Relaxed structures from a DFT study of the reaction Zn-O + H2O → Zn-OH + H-O of one molecule with one Zn-O bond in amorphous InGaZnO4

They can include metastable forms, forms that only their symmetry keeps from distorting, and reference structures, such as a clean host or a free molecule. Many lattices were held, and may come from another functional. Learned potentials proposed many of the starting structures, and made any amorphous part.

A cell of the film with the gas or its products, at a minimum along the reaction's path (15 Ga, 2 H, 15 In, 61 O and 15 Zn atoms), relaxed in r2SCAN+rVV10:
108
Lattice="11.1948 -0.2622 -0.1347 -0.2633 10.8024 -0.077 -0.1299 -0.0784 10.6733" pbc="T T T"
O 5.124 0.612 0.081
O -0.115 9.98 0.147
O 10.252 1.833 0.206
O 7.864 10.22 0.204
O 3.922 3.048 0.324
O 7.21 2.773 0.356
O 9.46 7.63 0.392
Ga 0.11 7.508 0.632
Zn 8.439 1.281 0.746
Ga 3.236 8.173 0.729
Zn 6.374 9.053 0.757
Ga 9.431 9.416 0.776
Zn 2.862 4.685 0.876
Ga 5.597 6.118 0.9
Zn 8.314 6.239 0.902
O 3.818 6.42 0.862
Zn 0.473 0.976 1.035
In 10.57 3.911 1.048
In 3.531 1.044 1.403
O 1.614 8.11 1.572
O 4.668 8.977 1.583
O 6.797 7.322 1.787
O 5.682 4.595 1.863
O -0.066 6.125 1.908
O 8.652 4.702 1.985
Ga 7.245 3.469 2.141
O 9.574 9.95 2.54
O 8.479 1.866 2.618
O 2.506 4.689 2.809
O 3.009 10.453 2.836
O 0.934 1.157 2.899
O 11.009 3.256 2.963
O 3.391 2.295 3.225
In 1.597 6.682 3.228
Zn 10.241 1.258 3.264
Ga 4.37 9.126 3.419
O 6.169 2.726 3.497
Ga 1.579 3.039 3.45
Zn 1.221 10.183 3.542
In 4.596 4.143 3.597
Zn 9.883 5.323 3.597
Ga 6.982 7.077 3.623
O 8.813 7.138 3.848
Ga 9.769 8.726 3.901
O 3.285 7.704 4.061
O 0.39 8.553 4.128
O 5.041 10.618 4.393
Ga 3.895 0.966 4.494
O 6.202 5.629 4.458
O 5.854 8.261 4.46
In 7.791 2.13 4.648
O 0.454 5.85 4.822
O 8.881 4.166 4.897
O 9.905 1.523 5.207
O 1.299 3.029 5.33
O 2.356 0.039 5.36
O 3.706 4.784 5.385
O 9.448 9.58 5.497
Zn 10.503 3.327 5.565
In 4.334 6.873 5.745
Zn 0.51 7.608 5.919
O 7.648 0.551 6.044
O 4.108 1.951 6.044
In 6.075 9.734 6.037
In 7.434 5.128 6.074
O 6.713 3.12 6.289
In 1.731 4.86 6.303
Ga 2.574 9.675 6.64
Ga 9.575 0.433 6.724
O 2.299 6.799 6.734
O 10.02 6.941 6.688
In 2.11 1.709 6.786
O 4.225 8.878 6.831
Ga 9.044 8.437 6.897
In 4.744 3.719 6.998
O 7.216 8.233 7.103
O 5.42 5.787 7.222
O 1.016 8.998 7.382
Ga 7.028 1.728 7.549
O -0.081 4.316 7.495
O 0.317 1.256 7.917
O 2.777 3.464 7.934
O 8.842 1.826 7.965
O 8.02 5.481 7.99
O 6.291 0.102 8.148
O 2.98 0.179 8.112
O 9.252 9.871 8.096
In 10.081 5.672 8.336
Zn 6.437 6.881 8.514
Zn 1.941 7.421 8.551
O 5.929 2.928 8.697
H 2.82 4.855 8.705
In 10.542 2.582 8.92
Zn 7.439 9.722 8.875
In 4.377 9.977 9.016
In 0.754 10.33 9.024
O 2.505 5.582 9.308
Zn 7.504 4.15 9.454
O 0.282 7.022 9.553
O 5.892 8.527 9.552
Zn 2.328 2.645 9.675
H 1.651 5.178 9.652
O 2.757 8.791 9.737
O 9.48 4.265 9.852
O 6.671 5.781 10.217
Ga 5.4 2.302 10.353
O 1.921 0.96 10.555
O 1.032 3.882 10.563

A cell of the film with the gas or its products, at a minimum along the reaction's path (15 Ga, 2 H, 15 In, 61 O and 15 Zn atoms), relaxed in r2SCAN+rVV10:
108
Lattice="11.1948 -0.2622 -0.1347 -0.2633 10.8024 -0.077 -0.1299 -0.0784 10.6733" pbc="T T T"
O 5.135 0.617 0.093
O -0.099 9.992 0.128
O 10.257 1.828 0.207
O 7.893 10.2 0.23
O 9.508 7.584 0.334
O 7.213 2.773 0.37
O 3.942 3.077 0.366
Ga 0.154 7.435 0.629
Zn 8.446 1.271 0.754
Ga 3.223 8.187 0.767
Zn 6.394 9.038 0.774
Ga 9.469 9.374 0.761
Zn 2.751 4.744 0.862
Ga 5.563 6.113 0.902
Zn 8.31 6.235 0.897
Zn 0.488 0.977 1.027
O 3.773 6.423 0.962
In 10.59 3.892 1.052
In 3.544 1.062 1.419
O 1.596 8.124 1.601
O 4.682 8.976 1.584
O 6.805 7.305 1.789
O 5.724 4.639 1.924
O -0.042 6.099 1.937
O 8.672 4.696 1.976
Ga 7.261 3.472 2.152
O 9.607 9.9 2.528
O 8.483 1.845 2.626
O 2.506 4.679 2.837
O 3.014 10.446 2.836
O 0.938 1.144 2.899
O 11.006 3.237 2.98
Zn 10.248 1.236 3.266
O 3.394 2.285 3.251
In 1.611 6.681 3.266
Ga 4.386 9.136 3.422
O 6.179 2.736 3.508
Ga 1.581 3.031 3.459
Zn 1.226 10.167 3.542
In 4.584 4.136 3.596
Zn 9.907 5.305 3.586
Ga 6.987 7.069 3.631
O 8.82 7.109 3.856
Ga 9.784 8.696 3.906
O 3.303 7.708 4.073
O 0.406 8.536 4.16
O 5.878 8.295 4.419
O 5.034 10.628 4.415
Ga 3.88 0.958 4.521
O 6.188 5.678 4.566
In 7.791 2.108 4.652
O 0.45 5.829 4.841
O 8.891 4.139 4.875
O 9.907 1.497 5.212
O 1.311 3.008 5.339
O 2.353 0.024 5.375
O 3.724 4.772 5.403
Zn 10.522 3.305 5.538
O 9.446 9.554 5.497
In 4.36 6.859 5.74
Zn 0.515 7.594 5.954
In 6.079 9.72 6.041
O 7.644 0.543 6.052
O 4.1 1.938 6.076
In 7.506 5.114 6.08
O 6.723 3.128 6.302
In 1.735 4.839 6.323
Ga 2.583 9.649 6.644
Ga 9.576 0.411 6.733
O 2.284 6.786 6.723
O 10.029 6.927 6.734
In 2.104 1.697 6.818
O 4.235 8.849 6.834
Ga 9.018 8.41 6.888
In 4.745 3.698 7.008
O 7.195 8.151 7.03
O 5.308 5.802 7.356
O 1.042 8.971 7.42
O -0.1 4.283 7.486
Ga 7.032 1.722 7.556
O 0.313 1.214 7.929
O 8.842 1.803 7.979
O 2.739 3.485 7.953
O 8.028 5.475 8.005
O 3.01 0.162 8.112
O 9.201 9.844 8.083
O 6.294 0.092 8.15
In 10.126 5.647 8.365
H 4.15 5.882 8.481
Zn 6.509 6.893 8.519
Zn 2.025 7.353 8.581
O 5.931 2.919 8.704
H 2.943 4.937 8.767
In 10.55 2.56 8.916
Zn 7.444 9.753 8.909
In 4.392 9.974 9.038
O 3.346 5.784 9.09
In 0.838 10.313 9.052
Zn 7.508 4.143 9.473
O 0.43 6.871 9.588
O 5.927 8.533 9.554
Zn 2.342 2.699 9.708
O 2.765 8.798 9.766
O 9.489 4.251 9.857
O 6.651 5.774 10.226
Ga 5.397 2.312 10.368
O 1.949 0.979 10.56
O 1.061 3.878 10.619

A cell of the film after the reaction (15 Ga, 2 H, 15 In, 61 O and 15 Zn atoms), relaxed in r2SCAN+rVV10:
108
Lattice="11.1948 -0.2622 -0.1347 -0.2633 10.8024 -0.077 -0.1299 -0.0784 10.6733" pbc="T T T"
O 5.109 0.614 0.045
O -0.096 9.99 0.087
O 10.262 1.848 0.205
O 9.532 7.578 0.231
O 7.906 10.205 0.168
O 7.205 2.758 0.321
O 3.916 3.032 0.334
Ga 0.155 7.399 0.613
Zn 8.435 1.261 0.735
Ga 9.468 9.358 0.709
Zn 3.078 4.836 0.781
Zn 8.323 6.26 0.846
Ga 3.244 8.294 0.826
Zn 6.387 9.099 0.752
Ga 5.603 6.191 0.876
Zn 0.468 0.946 1.027
In 10.447 3.887 1.087
O 3.886 6.62 1.252
In 3.53 1.054 1.396
O 1.574 8.117 1.58
O 4.704 9.148 1.603
O 5.647 4.611 1.776
O 6.852 7.371 1.756
O -0.097 6.096 1.945
O 8.601 4.732 1.971
Ga 7.201 3.494 2.087
O 9.593 9.887 2.475
O 8.488 1.881 2.588
O 2.495 4.684 2.701
O 2.963 10.456 2.819
O 0.911 1.164 2.89
O 10.998 3.267 2.973
O 3.384 2.305 3.229
In 1.62 6.674 3.23
Zn 10.235 1.257 3.252
O 6.152 2.744 3.445
Ga 1.581 3.063 3.425
Ga 4.358 9.154 3.437
In 4.584 4.181 3.547
Zn 9.89 5.36 3.615
Ga 6.978 7.09 3.594
Zn 1.198 10.187 3.56
O 8.807 7.128 3.861
Ga 9.777 8.71 3.882
O 3.225 7.785 4.135
O 0.388 8.551 4.158
O 6.211 5.616 4.386
O 5.838 8.262 4.438
O 5.008 10.638 4.409
Ga 3.87 0.991 4.507
In 7.774 2.16 4.611
O 8.884 4.179 4.881
O 0.497 5.876 4.858
O 9.883 1.52 5.186
O 1.296 3.038 5.31
O 3.677 4.816 5.34
O 2.353 0.052 5.364
Zn 10.506 3.32 5.531
O 9.381 9.575 5.455
In 4.297 6.887 5.758
O 7.606 0.569 5.997
In 7.417 5.142 6.042
Zn 0.547 7.61 5.986
In 6.063 9.729 6.023
O 4.09 1.97 6.059
O 6.684 3.135 6.249
In 1.721 4.844 6.352
Ga 2.554 9.656 6.636
Ga 9.516 0.422 6.682
O 10.03 6.957 6.727
In 2.086 1.711 6.786
O 4.215 8.873 6.836
O 2.325 6.742 6.892
Ga 9.02 8.434 6.868
In 4.714 3.752 6.975
O 7.193 8.215 7.076
O 5.454 5.791 7.156
O 0.987 9.019 7.35
Ga 6.974 1.734 7.502
O -0.128 4.281 7.486
O 0.304 1.255 7.914
O 8.783 1.804 7.938
O 2.732 3.494 7.917
O 8.018 5.467 7.966
O 6.268 0.099 8.117
O 2.981 0.172 8.111
O 9.209 9.88 8.052
In 10.076 5.656 8.326
Zn 6.419 6.884 8.491
O 5.9 2.942 8.666
Zn 2.236 7.105 8.792
Zn 7.419 9.732 8.849
In 10.467 2.539 8.883
H 3.161 4.888 8.929
In 4.366 9.959 9.002
In 0.799 10.325 8.997
Zn 7.47 4.159 9.421
O 5.889 8.533 9.549
Zn 2.366 2.692 9.649
O 3.238 5.574 9.619
O 0.478 6.633 9.637
O 2.756 8.766 9.775
O 9.452 4.249 9.851
H 0.95 4.839 10.038
O 6.668 5.81 10.194
Ga 5.387 2.3 10.322
O 1.901 1.031 10.543
O 0.97 3.947 10.469

A cell of the film with the gas or its products, at a minimum along the reaction's path (15 Ga, 2 H, 15 In, 61 O and 15 Zn atoms), relaxed in r2SCAN+rVV10:
108
Lattice="11.1948 -0.2622 -0.1347 -0.2633 10.8024 -0.077 -0.1299 -0.0784 10.6733" pbc="T T T"
O 1.213 3.966 0.021
O -0.038 9.956 0.045
O 5.15 0.511 0.072
O 3.739 6.322 0.141
O 7.996 10.268 0.071
O 10.272 1.824 0.151
O 9.52 7.561 0.191
O 3.975 2.995 0.318
O 7.158 2.789 0.355
Ga 0.111 7.342 0.613
Ga 3.134 8.044 0.597
Ga 9.496 9.359 0.628
Zn 8.461 1.342 0.698
Zn 2.865 4.713 0.815
Zn 8.308 6.245 0.819
Ga 5.499 6.408 0.8
Zn 6.373 9.251 0.883
Zn 0.49 0.949 0.959
In 10.589 3.857 1.029
In 3.497 1.05 1.342
O 1.601 7.92 1.558
O 4.644 8.364 1.606
O 6.931 7.349 1.734
O 5.48 4.874 1.84
O 8.59 4.671 1.924
O 11.009 5.82 1.858
Ga 6.998 3.752 1.97
O 9.794 9.799 2.404
H 7.721 0.231 2.648
O 8.526 1.481 2.648
O 6.788 10.24 2.575
O 3.01 10.258 2.575
O 1.009 1.129 2.823
O 2.518 4.681 2.777
O 10.99 3.194 2.963
O 3.42 2.25 3.205
H 6.083 10.505 3.227
Zn 10.322 1.11 3.255
O 6.198 2.793 3.327
In 1.531 6.6 3.286
Ga 1.586 3.013 3.41
Ga 4.238 8.962 3.362
Zn 1.255 10.101 3.433
Zn 9.807 5.331 3.549
In 4.573 4.168 3.611
Ga 6.956 7.068 3.563
Ga 9.776 8.661 3.837
O 8.784 7.099 3.897
O 0.401 8.501 4.136
O 3.15 7.671 4.178
O 4.92 10.51 4.326
O 6.262 5.569 4.395
Ga 3.904 0.988 4.505
In 7.849 2.247 4.529
O 5.754 8.165 4.458
O 8.903 4.169 4.872
O 0.458 5.788 4.916
O 9.939 1.516 5.166
O 2.387 0.028 5.257
O 1.36 3.016 5.293
Zn 10.578 3.335 5.444
O 3.707 4.791 5.398
O 9.354 9.543 5.397
In 4.322 6.857 5.796
O 7.577 0.58 5.879
Zn 0.517 7.566 5.932
O 4.154 1.949 6.044
In 6.082 9.694 5.976
In 7.44 5.143 6.06
O 6.683 3.141 6.199
In 1.75 4.804 6.423
Ga 9.499 0.414 6.615
Ga 2.594 9.669 6.552
In 2.137 1.711 6.776
O 10.054 6.957 6.759
Ga 9.027 8.425 6.846
O 4.233 8.861 6.817
O 2.359 6.706 6.899
In 4.734 3.749 7.034
O 7.199 8.213 7.096
O 5.475 5.787 7.212
O 1.046 8.987 7.312
Ga 6.988 1.712 7.419
O -0.118 4.254 7.466
O 0.354 1.254 7.883
O 8.794 1.792 7.871
O 2.764 3.481 7.918
O 3.024 0.158 8.028
O 8.047 5.461 7.976
O 9.229 9.895 7.984
O 6.291 0.066 8.051
In 10.112 5.617 8.342
Zn 6.46 6.892 8.538
O 5.944 2.871 8.649
Zn 1.896 7.469 8.554
In 10.49 2.522 8.843
Zn 7.442 9.74 8.849
In 4.397 9.928 8.962
In 0.831 10.37 8.963
Zn 7.479 4.158 9.418
O 0.457 6.758 9.592
O 5.894 8.546 9.647
Zn 2.307 2.786 9.662
O 2.687 8.861 9.705
O 9.472 4.213 9.839
O 6.638 5.778 10.208
Ga 5.397 2.203 10.285
O 1.932 1.023 10.469

A cell of the film after the reaction (15 Ga, 2 H, 15 In, 61 O and 15 Zn atoms), relaxed in r2SCAN+rVV10:
108
Lattice="11.1948 -0.2622 -0.1347 -0.2633 10.8024 -0.077 -0.1299 -0.0784 10.6733" pbc="T T T"
O 5.139 0.534 0.029
O -0.091 9.995 0.045
O 7.98 10.35 0.011
O 3.6 6.305 0.077
O 10.216 1.858 0.205
O 9.492 7.588 0.204
O 3.956 3.007 0.345
O 7.131 2.847 0.423
Zn 6.069 9.75 0.537
Ga 0.085 7.38 0.641
Ga 3.079 8.074 0.59
Ga 9.437 9.398 0.622
Zn 8.421 1.369 0.826
Zn 2.724 4.74 0.773
Zn 8.306 6.262 0.834
Ga 5.367 6.48 0.811
Zn 0.459 0.981 0.946
In 10.549 3.881 1.069
In 3.462 1.083 1.35
O 4.697 8.186 1.468
O 1.558 8.012 1.575
O 5.473 4.988 1.893
Ga 6.969 3.836 2.025
O 8.579 4.724 1.987
O -0.143 6.09 2.003
O 7.051 7.35 1.97
H 6.991 8.357 2.041
O 6.402 9.792 2.405
O 9.718 9.762 2.413
O 3.174 10.177 2.419
O 8.455 1.364 2.735
O 2.482 4.664 2.747
H 6.945 10.548 2.719
O 1.026 1.088 2.802
O 10.963 3.158 2.966
O 3.404 2.243 3.239
Ga 4.596 9.073 3.249
Zn 10.294 1.031 3.268
O 6.161 2.843 3.344
In 1.622 6.668 3.29
Ga 1.555 2.988 3.42
Zn 1.443 10.063 3.36
In 4.517 4.197 3.601
Zn 9.902 5.308 3.618
Ga 7.09 6.99 3.802
Ga 9.866 8.667 3.864
O 8.918 7.073 4.026
O 3.342 7.713 4.03
O 0.496 8.54 4.145
In 7.822 2.216 4.528
O 6.304 5.509 4.487
O 4.904 10.538 4.46
Ga 3.963 1.051 4.574
O 5.885 8.163 4.567
O 8.918 4.141 4.909
O 0.504 5.834 4.891
O 2.388 0.089 5.211
O 9.986 1.496 5.171
O 1.345 3.061 5.302
O 3.696 4.842 5.395
O 9.41 9.557 5.408
Zn 10.557 3.295 5.531
In 4.331 6.912 5.762
O 7.64 0.602 5.939
Zn 0.509 7.572 5.944
In 6.1 9.749 6.008
O 4.133 2.024 6.097
In 7.485 5.088 6.144
O 6.671 3.134 6.224
In 1.742 4.844 6.427
Ga 2.551 9.698 6.483
Ga 9.563 0.454 6.654
In 2.108 1.755 6.773
O 10.052 6.954 6.784
O 4.195 8.903 6.815
O 2.355 6.752 6.881
Ga 9.069 8.455 6.855
In 4.727 3.815 7.056
O 5.459 5.843 7.229
O 7.241 8.305 7.172
O 1.023 9.014 7.287
Ga 7.024 1.757 7.46
O -0.127 4.3 7.496
O 0.329 1.31 7.888
O 8.829 1.852 7.899
O 2.751 3.53 7.929
O 2.953 0.189 7.986
O 9.309 9.921 8.002
O 6.273 0.14 8.068
O 8.019 5.524 8.052
In 10.103 5.655 8.396
Zn 6.433 6.955 8.546
Zn 1.902 7.489 8.555
O 5.957 2.95 8.69
Zn 7.466 9.791 8.793
In 4.312 9.966 8.834
In 10.508 2.58 8.916
In 0.757 10.38 8.942
Zn 7.436 4.232 9.491
Zn 2.319 2.776 9.647
O 0.454 6.81 9.617
O 5.824 8.636 9.557
O 2.65 8.908 9.699
O 9.428 4.278 9.897
Ga 5.395 2.258 10.308
O 6.591 5.91 10.292
O 1.916 1.032 10.456
O 0.992 3.85 10.614

A cell of the film after the reaction (15 Ga, 2 H, 15 In, 61 O and 15 Zn atoms), relaxed in r2SCAN+rVV10:
108
Lattice="10.9419 -0.1545 -0.3054 -0.1543 10.8275 0.1585 -0.3011 0.157 10.7519" pbc="T T T"
Zn 6.941 0.788 -0.151
O 7.423 9.756 -0.054
In 5.359 5.366 0.012
O 1.664 9.168 0.487
O 0.136 3.315 0.564
Zn 5.574 8.56 0.586
O 8.794 7.244 0.771
In 10.185 1.176 1.014
O 4.229 6.947 1.047
Ga 2.838 10.713 1.028
O 1.447 5.812 1.102
O 2.929 1.881 1.26
O 6.22 1.607 1.413
O 9.085 4.547 1.44
Ga 8.397 8.964 1.376
O 4.481 10.031 1.364
Ga 4.706 2.69 1.496
O 9.926 9.974 1.577
H 7.686 1.919 1.873
O 4.858 4.499 2.11
O 8.616 1.883 2.26
O 6.748 8.86 2.317
In 0.325 4.33 2.439
Ga 8.968 6.221 2.415
In 0.559 8.842 2.493
In 3.138 5.987 2.564
O 1.998 10.489 2.776
In 5.606 10.778 2.934
O 0.238 2.17 3.136
O 7.234 6.218 3.126
O 9.781 7.825 3.138
H 8.181 0.758 3.164
Zn 8.608 3.588 3.225
In 2.33 1.699 3.257
O 2.081 7.639 3.268
O 4.483 1.654 3.414
O 2.219 4.233 3.422
Ga 5.838 5.007 3.631
O 10.01 5.041 3.629
O 7.619 0.129 3.721
Ga 6.434 7.828 3.825
O 6.891 3.562 3.974
O 4.887 6.661 3.993
Zn 2.969 9.154 4.079
O 4.886 9.376 4.463
Zn 9.657 8.616 4.941
In 10.748 1.764 4.957
In 5.603 2.366 5.041
O 4.611 4.255 5.159
O 2.031 1.852 5.292
O 7.559 8.096 5.312
O 9.759 10.522 5.289
O 8.751 2.236 5.366
Zn 10.352 5.546 5.446
O 1.575 9.455 5.429
Ga 8.203 0.359 5.521
In 2.483 3.976 5.552
Zn 4.179 6.651 5.763
O 6.254 0.542 5.858
O 0.371 3.983 6.038
O 8.455 5.267 6.126
O 10.532 7.306 6.262
Ga 4.934 9.8 6.317
O 2.428 5.961 6.373
In 1.789 0.194 6.642
Ga 8.289 3.53 6.636
Ga 7.479 6.755 6.585
In 1.654 7.922 6.895
O 3.818 8.233 6.856
O 3.872 0.188 6.995
O 6.53 3.054 7.013
O 5.733 6.302 7.083
Zn 5.214 4.457 7.203
O 0.291 1.449 7.419
O 8.281 0.329 7.5
O 3.524 3.538 7.538
Zn 6.541 1.215 7.718
O 6.005 9.169 7.736
Zn 0.296 3.371 7.855
O 9.337 3.222 8.129
Zn 2.594 5.201 8.248
O 8.126 7.34 8.218
Zn 10.152 7.279 8.271
Ga 4.987 7.683 8.43
O 1.531 9.574 8.362
Zn 9.655 1.258 8.527
In 7.81 9.394 8.782
O 1.101 6.794 9.041
Ga 3.777 10.582 8.96
O 5.341 1.019 9.141
Zn 3.952 2.466 9.079
O 3.842 6.297 9.148
O 9.847 9.042 9.129
O 1.369 4.057 9.283
O 9.621 5.663 9.566
O 4.009 8.932 9.638
O 2.734 0.801 9.781
Ga 0.432 10.112 9.768
O 6.933 4.907 9.926
Ga 7.85 6.548 9.966
O 6.114 7.392 10.041
O 8.4 1.717 10.205
In 8.664 3.786 10.219
O 0.093 0.966 10.25
Ga 0.415 5.352 10.275
In 2.468 7.662 10.395
Zn 1.444 2.466 10.464
O 4.265 3.605 10.531

A cell of the film after the gas was taken out (15 Ga, 15 In, 60 O and 15 Zn atoms), relaxed in r2SCAN+rVV10:
105
Lattice="10.9419 -0.1545 -0.3054 -0.1543 10.8275 0.1585 -0.3011 0.157 10.7519" pbc="T T T"
O 8.721 1.589 -0.171
Zn 6.96 0.74 -0.024
In 5.339 5.413 0.039
O 7.467 9.702 0.085
O 1.741 9.21 0.483
O 0.205 3.419 0.631
Zn 5.625 8.59 0.618
O 1.645 5.998 0.933
O 8.698 7.073 0.873
In 10.331 1.058 0.982
Ga 2.898 10.714 1.014
O 4.308 7.019 1.098
O 2.895 1.878 1.254
O 4.625 10.208 1.295
O 6.257 1.879 1.383
O 10.05 9.874 1.386
Ga 4.625 2.751 1.46
Ga 8.477 8.854 1.567
O 8.875 4.097 1.745
O 4.814 4.52 2.139
O 6.775 8.926 2.445
In 3.102 5.985 2.544
Ga 8.858 6.057 2.48
Zn 7.739 2.674 2.551
In 0.15 4.159 2.605
In 0.56 8.794 2.558
In 5.882 0.037 2.77
O 2.039 10.481 2.766
O 0.101 2.03 3.132
O 9.549 8.028 3.088
O 7.176 6.205 3.216
O 7.758 0.788 3.301
In 2.323 1.681 3.252
O 2.097 7.654 3.322
O 4.472 1.627 3.416
O 2.157 4.154 3.374
O 10.383 5.555 3.411
Ga 5.804 4.981 3.68
Ga 6.349 7.83 3.866
O 6.86 3.53 4.036
O 4.829 6.649 4.019
Zn 3 9.198 4.095
O 4.925 9.403 4.446
In 10.729 1.704 5
Zn 9.523 8.608 4.968
Ga 8.144 0.497 5.124
In 5.513 2.362 5.079
O 4.55 4.264 5.168
O 9.636 10.525 5.208
O 2.006 1.882 5.268
Zn 10.312 5.593 5.338
O 7.479 8.102 5.355
O 8.787 2.245 5.46
In 2.423 4.019 5.531
O 1.63 9.546 5.455
O 6.352 0.506 5.738
Zn 4.146 6.663 5.79
O 0.293 4.012 5.946
O 8.469 5.278 6.13
O 10.491 7.351 6.216
Ga 5.002 9.777 6.314
O 2.39 5.988 6.371
Ga 8.241 3.541 6.639
Ga 7.469 6.752 6.614
In 1.921 0.268 6.702
In 1.619 7.969 6.888
O 3.826 8.263 6.858
O 4.007 0.239 7.011
O 6.476 3.04 7.005
O 5.722 6.3 7.107
Zn 5.168 4.467 7.201
O 0.352 1.507 7.394
O 3.486 3.551 7.541
O 8.316 0.302 7.638
Zn 6.641 1.182 7.681
Zn 0.188 3.469 7.796
O 6.014 9.2 7.79
O 9.257 3.19 8.187
O 8.155 7.318 8.241
Zn 2.558 5.233 8.257
Zn 10.163 7.281 8.259
O 1.502 9.617 8.338
Zn 9.746 1.23 8.43
Ga 4.971 7.711 8.45
In 7.829 9.391 8.879
O 1.079 6.807 8.961
Ga 3.925 10.63 9
Zn 4.047 2.506 9.07
O 5.464 1.08 9.169
O 1.297 4.067 9.228
O 3.82 6.327 9.161
O 9.869 8.989 9.21
O 9.608 5.626 9.7
O 4.01 8.959 9.66
O 2.823 0.847 9.752
Ga 0.444 10.088 9.792
O 6.922 4.883 10.024
Ga 7.833 6.527 9.974
O 6.125 7.404 10.021
O 0.142 1.011 10.182
In 8.669 3.77 10.302
Ga 0.431 5.341 10.324
Zn 1.521 2.503 10.39
In 2.464 7.64 10.415
O 4.107 3.703 10.519

A cell of the film with the gas or its products, at a minimum along the reaction's path (15 Ga, 2 H, 15 In, 61 O and 15 Zn atoms), relaxed in r2SCAN+rVV10:
108
Lattice="11.1948 -0.2622 -0.1347 -0.2633 10.8024 -0.077 -0.1299 -0.0784 10.6733" pbc="T T T"
O 1.153 3.987 0.048
O 5.08 0.624 0.123
O -0.164 10.087 0.149
O 10.165 1.855 0.189
O 7.144 2.82 0.319
O 3.804 6.378 0.319
O 7.836 10.213 0.271
O 3.89 3.093 0.361
Ga 3.209 8.13 0.647
Zn 8.357 1.316 0.74
Ga 0.154 7.384 0.714
O 9.566 7.721 0.734
Ga 5.581 6.159 0.751
Zn 6.286 9.132 0.798
Zn 2.751 4.776 0.852
Ga 9.461 9.555 0.911
Zn 0.466 1.107 0.998
In 10.529 3.905 1.062
Zn 8.323 6.334 1.146
In 3.452 1.131 1.412
O 1.659 8.001 1.591
O 4.587 8.855 1.611
O 5.639 4.72 1.834
O 6.726 7.357 1.752
O 8.61 4.691 1.993
O -0.108 6.087 2.024
Ga 7.167 3.52 2.101
O 8.412 1.898 2.598
O 9.539 10.042 2.668
O 2.502 4.78 2.807
O 2.917 10.479 2.79
O 0.885 1.224 2.873
O 10.946 3.298 3.006
Zn 10.183 1.291 3.281
O 3.317 2.352 3.252
In 1.541 6.697 3.33
O 6.079 2.77 3.422
Ga 4.242 9.167 3.421
Ga 1.524 3.103 3.473
Zn 1.125 10.238 3.534
In 4.539 4.207 3.587
Zn 9.859 5.289 3.635
Ga 6.875 7.116 3.609
O 8.721 7.133 3.764
Ga 9.671 8.72 3.962
O 0.307 8.588 4.135
O 3.158 7.791 4.167
O 5.75 8.311 4.403
O 5.184 -0.146 4.469
Ga 3.794 1.022 4.52
O 6.099 5.673 4.455
In 7.692 2.154 4.606
O 8.801 4.14 4.867
O 0.422 5.882 4.919
O 9.825 1.507 5.213
O 2.255 0.079 5.349
O 1.224 3.071 5.342
O 3.617 4.831 5.389
O 9.263 9.518 5.55
Zn 10.418 3.311 5.588
In 4.239 6.897 5.772
O 7.521 0.588 6
In 7.335 5.111 6.035
Zn 0.409 7.645 5.952
In 5.989 9.751 6.009
O 3.999 1.981 6.078
O 6.544 3.123 6.215
In 1.668 4.86 6.425
Ga 2.491 9.706 6.61
Ga 9.411 0.411 6.692
O 9.926 6.949 6.665
In 2.009 1.759 6.815
O 4.138 8.904 6.835
O 2.27 6.767 6.919
In 4.617 3.761 7.036
O 7.034 8.196 7.03
Ga 8.885 8.39 7.017
O 5.334 5.809 7.23
O 0.932 9.031 7.381
Ga 6.905 1.779 7.505
O -0.166 4.285 7.498
O 0.241 1.29 7.946
O 8.713 1.839 7.936
O 2.661 3.538 7.948
O 8.039 5.146 7.884
O 6.211 0.138 8.141
O 2.901 0.204 8.084
O 9.101 9.936 8.076
In 10.025 5.665 8.305
Zn 6.075 7.055 8.451
Zn 1.793 7.525 8.581
O 5.812 2.939 8.68
In 10.4 2.589 8.893
Zn 7.353 9.81 8.929
In 4.276 10.072 9.01
In 0.72 10.417 9.035
O 8.674 7.443 9.095
H 7.959 6.815 9.4
Zn 7.471 4.153 9.454
O 0.316 6.899 9.634
O 5.759 8.618 9.584
Zn 2.259 2.82 9.685
O 2.645 8.872 9.737
O 9.469 4.301 9.893
H 9.112 7.697 9.972
O 6.76 5.913 10.133
Ga 5.324 2.318 10.341
O 1.899 1.056 10.515
